Relaxed structures: Fd-3m C(111) on Pnma Ca2SiO4(100)

12 cells of C(111) on 2 of Ca2SiO4(100), with [10-1] along [001]; the film is strained by +3.2% and +0.8% in the plane and −0.1% along its normal. The learned potential PET-MAD placed the film on the substrate, for up to three pairs of terminations. DFT then relaxed up to 6 Å on each side of the interface, with the rest of the substrate held and the rest of the film rigid, and the same atoms of each slab alone.

The interface (C168Ca32H12O64Si16), relaxed in r2SCAN+rVV10:
292
Lattice="5.0723 0 0 0 13.4903 0 0 0 50.4" pbc="T T F"
Ca 2.29 5.062 6.546
Ca 2.29 11.807 6.546
O 1.528 0.314 6.903
O 1.532 3.062 6.906
O 1.528 7.059 6.903
O 1.532 9.807 6.906
Si 2.108 1.687 7.602
Si 2.108 8.432 7.602
O 3.705 1.685 7.803
O 3.705 8.431 7.803
O 3.593 5.06 8.238
O 3.593 11.805 8.238
Ca 5.015 0.055 8.675
Ca 5.016 3.319 8.672
Ca 5.015 6.8 8.675
Ca 5.016 10.064 8.672
O 1.408 1.686 9.117
O 1.408 8.431 9.117
O 1.275 5.059 9.633
O 1.275 11.804 9.633
Si 2.891 5.059 9.761
Si 2.891 11.804 9.761
O 3.541 3.753 10.494
O 3.541 6.364 10.496
O 3.541 10.498 10.494
O 3.541 13.11 10.496
Ca 2.571 1.687 11.065
Ca 2.571 8.432 11.065
Ca 0.053 5.059 11.763
Ca 0.053 11.804 11.763
O 1.028 0.372 12.393
O 1.028 3 12.393
O 1.028 7.117 12.393
O 1.028 9.746 12.393
Si 0.366 1.686 13.132
Si 0.366 8.431 13.132
O 3.812 1.686 13.174
O 3.812 8.431 13.174
O 4.046 5.059 13.776
O 4.046 11.804 13.776
Ca 2.536 0 14.213
Ca 2.536 3.373 14.213
Ca 2.536 6.745 14.213
Ca 2.536 10.118 14.213
O 1.026 1.686 14.65
O 1.026 8.431 14.65
O 1.26 5.059 15.252
Si 4.707 5.059 15.294
O 1.26 11.804 15.252
Si 4.707 11.804 15.294
O 4.044 3.745 16.033
O 4.044 6.373 16.033
O 4.044 10.49 16.033
O 4.044 13.118 16.033
Ca 5.019 1.686 16.663
Ca 5.019 8.431 16.663
Ca 2.483 5.059 17.35
Ca 2.483 11.804 17.35
O 1.508 0.372 17.98
O 1.508 3 17.98
O 1.508 7.117 17.98
O 1.508 9.746 17.98
Si 2.17 1.686 18.719
Si 2.17 8.431 18.719
O 3.796 1.686 18.761
O 3.796 8.431 18.761
O 3.563 5.059 19.362
O 3.563 11.804 19.362
Ca 0 0 19.8
Ca 0 3.373 19.8
Ca 0 6.745 19.8
Ca 0 10.118 19.8
O 1.51 1.686 20.237
O 1.51 8.431 20.237
O 1.276 5.059 20.839
O 1.276 11.804 20.839
Si 2.902 5.059 20.881
Si 2.902 11.804 20.881
O 3.564 3.745 21.62
O 3.564 6.373 21.62
O 3.564 10.49 21.62
O 3.564 13.118 21.62
Ca 2.59 1.686 22.25
Ca 2.59 8.431 22.25
Ca 0.059 11.832 22.931
Ca 5.061 5.109 22.973
O 0.971 9.673 23.379
O 0.934 0.495 23.535
O 0.974 3.106 23.526
O 1.071 7.023 23.546
Si 0.397 8.369 24.193
Si 0.306 1.805 24.28
O 3.851 8.351 24.292
O 3.759 1.846 24.468
O 3.846 11.955 24.764
Ca 2.522 10.191 25.135
Ca 2.351 3.586 25.32
Ca 2.358 0.018 25.431
O 4.119 4.944 25.427
Ca 2.66 6.836 25.633
O 1.147 8.474 25.652
O 1.013 1.849 25.786
O 1.096 11.742 26.007
Si 4.579 11.846 26.262
O 1.383 5.189 26.608
Si 4.877 5.346 26.839
O 3.927 10.5 26.906
O 4.069 13.195 27.026
O 4.305 6.797 27.258
Ca 4.551 1.796 27.375
Ca 0.224 8.918 27.531
O 4.35 4.145 27.995
C 4.351 4.133 29.436
C 0.551 1.851 29.526
C 3.081 1.854 29.526
C 1.801 8.593 29.52
C 0.529 10.842 29.589
C 1.805 13.096 29.646
C 1.814 4.113 29.671
C 0.541 6.365 29.651
C 3.072 6.363 29.67
C 4.319 8.59 29.668
C 3.071 10.843 29.691
C 4.343 13.096 29.682
C 1.814 1.103 29.915
C 3.072 3.348 29.95
C 1.805 5.606 29.88
C 1.8 10.094 29.909
C 4.336 10.092 29.95
C 0.538 12.337 29.903
C 3.071 12.342 29.93
C 4.347 1.105 29.956
C 0.556 3.349 29.962
C 4.345 5.627 29.973
C 3.055 7.849 29.954
C 0.537 7.852 29.98
C 1.814 1.084 31.567
C 4.344 1.086 31.578
C 0.533 3.336 31.564
C 3.083 3.338 31.567
C 1.805 5.573 31.606
C 4.341 5.581 31.582
C 0.531 7.829 31.592
C 3.065 7.823 31.589
C 1.808 10.084 31.581
C 4.335 10.086 31.595
C 0.537 12.343 31.594
C 3.074 12.337 31.605
C 0.543 0.345 32.075
C 3.075 0.342 32.078
C 1.808 2.587 32.064
C 4.343 2.586 32.071
C 0.534 4.826 32.077
C 3.077 4.829 32.079
C 1.803 7.078 32.082
C 4.333 7.08 32.083
C 0.535 9.333 32.071
C 3.068 9.329 32.077
C 1.805 11.584 32.074
C 4.343 11.586 32.082
C 0.536 0.337 33.626
C 3.073 0.337 33.626
C 1.805 2.585 33.626
C 4.341 2.585 33.626
C 0.536 4.834 33.626
C 3.073 4.834 33.626
C 1.805 7.082 33.626
C 4.341 7.082 33.626
C 0.536 9.331 33.626
C 3.073 9.331 33.626
C 1.805 11.579 33.626
C 4.341 11.579 33.626
C 0.536 1.838 34.139
C 3.073 1.838 34.139
C 1.805 4.086 34.139
C 4.341 4.086 34.139
C 0.536 6.334 34.139
C 3.073 6.334 34.139
C 1.805 8.583 34.139
C 4.341 8.583 34.139
C 0.536 10.831 34.139
C 3.073 10.831 34.139
C 1.805 13.079 34.139
C 4.341 13.079 34.139
C 0.536 1.836 35.678
C 3.073 1.836 35.678
C 1.805 4.084 35.678
C 4.341 4.084 35.678
C 0.536 6.333 35.678
C 3.073 6.333 35.678
C 1.805 8.581 35.678
C 4.341 8.581 35.678
C 0.536 10.83 35.678
C 3.073 10.83 35.678
C 1.805 13.078 35.678
C 4.341 13.078 35.678
C 1.805 1.088 36.191
C 4.341 1.088 36.191
C 0.536 3.336 36.191
C 3.073 3.336 36.191
C 1.805 5.585 36.191
C 4.341 5.585 36.191
C 0.536 7.833 36.191
C 3.073 7.833 36.191
C 1.805 10.082 36.191
C 4.341 10.082 36.191
C 0.536 12.33 36.191
C 3.073 12.33 36.191
C 1.805 1.087 37.73
C 4.341 1.087 37.73
C 0.536 3.335 37.73
C 3.073 3.335 37.73
C 1.805 5.583 37.73
C 4.341 5.583 37.73
C 0.536 7.832 37.73
C 3.073 7.832 37.73
C 1.805 10.08 37.73
C 4.341 10.08 37.73
C 0.536 12.328 37.73
C 3.073 12.328 37.73
C 0.536 0.339 38.243
C 3.073 0.339 38.243
C 1.805 2.587 38.243
C 4.341 2.587 38.243
C 0.536 4.835 38.243
C 3.073 4.835 38.243
C 1.805 7.084 38.243
C 4.341 7.084 38.243
C 0.536 9.332 38.243
C 3.073 9.332 38.243
C 1.805 11.58 38.243
C 4.341 11.58 38.243
C 0.537 0.335 39.778
C 3.073 0.335 39.778
C 1.805 2.583 39.778
C 4.341 2.583 39.778
C 0.537 4.832 39.778
C 3.073 4.832 39.778
C 1.805 7.08 39.778
C 4.341 7.08 39.778
C 0.537 9.328 39.778
C 3.073 9.328 39.778
C 1.805 11.577 39.778
C 4.341 11.577 39.778
C 0.536 1.835 40.289
C 3.073 1.835 40.289
C 1.805 4.083 40.289
C 4.341 4.083 40.289
C 0.536 6.332 40.289
C 3.073 6.332 40.289
C 1.805 8.58 40.289
C 4.341 8.58 40.289
C 0.536 10.828 40.289
C 3.073 10.828 40.289
C 1.805 13.077 40.289
C 4.341 13.077 40.289
C 0.537 1.832 41.829
C 3.073 1.832 41.829
C 1.805 4.081 41.829
C 4.341 4.081 41.829
C 0.537 6.329 41.829
C 3.073 6.329 41.829
C 1.805 8.577 41.829
C 4.341 8.577 41.829
C 0.537 10.826 41.829
C 3.073 10.826 41.829
C 1.805 13.074 41.829
C 4.341 13.074 41.829
C 1.805 1.082 42.311
C 4.341 1.082 42.311
C 0.537 3.331 42.311
C 3.073 3.331 42.311
C 1.805 5.579 42.311
C 4.341 5.579 42.311
C 0.537 7.827 42.311
C 3.073 7.827 42.311
C 1.805 10.076 42.311
C 4.341 10.076 42.311
C 0.537 12.324 42.311
C 3.073 12.324 42.311
H 1.807 1.079 43.41
H 4.343 1.079 43.41
H 0.538 3.328 43.41
H 3.075 3.328 43.41
H 1.807 5.576 43.41
H 4.343 5.576 43.41
H 0.538 7.824 43.41
H 3.075 7.824 43.41
H 1.807 10.073 43.41
H 4.343 10.073 43.41
H 0.538 12.321 43.41
H 3.075 12.321 43.41
